Relaxed crystal structures

AgPb2Br5 (C2/c), relaxed in r2SCAN+rVV10:
{"group": "C2/c", "cell": {"a": 16.568, "b": 7.036, "c": 7.978, "beta": 96.23}, "sites": [["Ag", "4c", 0.25, 0.25, 0], ["Pb", "8f", 0.1041, 0.231, 0.5661], ["Br", "4e", 0, 0.0759, 0.25], ["Br", "8f", 0.0873, 0.381, 0.9236], ["Br", "8f", 0.2212, 0.0876, 0.3176]]}

KAgBr4 (I4/mcm), relaxed in r2SCAN+rVV10:
{"group": "I4/mcm", "cell": {"a": 7.592, "c": 13.368}, "sites": [["K", "4a", 0, 0, 0.25], ["Ag", "4d", 0, 0.5, 0], ["Br", "16l", 0.167, 0.667, 0.1272]]}

AgAuBr4 (P-42c), relaxed in r2SCAN+rVV10:
{"group": "P-42c", "cell": {"a": 6.995, "c": 7.523}, "sites": [["Ag", "2e", 0, 0, 0], ["Au", "2b", 0.5, 0, 0.25], ["Br", "8n", 0.2513, 0.2421, 0.2127]]}

AgAuBr4 (Ibam), relaxed in r2SCAN+rVV10:
{"group": "Ibam", "cell": {"a": 4.01, "b": 12.718, "c": 13.978}, "sites": [["Ag", "4a", 0, 0, 0.25], ["Au", "4d", 0.5, 0, 0], ["Br", "16k", 0.3146, 0.1257, 0.1222]]}

Ag2PdBr6 (R-3), relaxed in r2SCAN+rVV10:
{"group": "R-3", "cell": {"a": 6.826, "c": 17.145}, "sites": [["Pd", "3a", 0, 0, 0], ["Ag", "6c", 0, 0, 0.3012], ["Br", "18f", 0.2787, -0.035, 0.0845]]}

Ag2PtBr6 (P312), relaxed in r2SCAN+rVV10:
{"group": "P312", "cell": {"a": 6.737, "c": 6.098}, "sites": [["Pt", "1a", 0, 0, 0], ["Ag", "1c", "1/3", "2/3", 0], ["Ag", "1f", "2/3", "1/3", 0.5], ["Br", "6l", 0.3036, 0.0026, 0.2386]]}
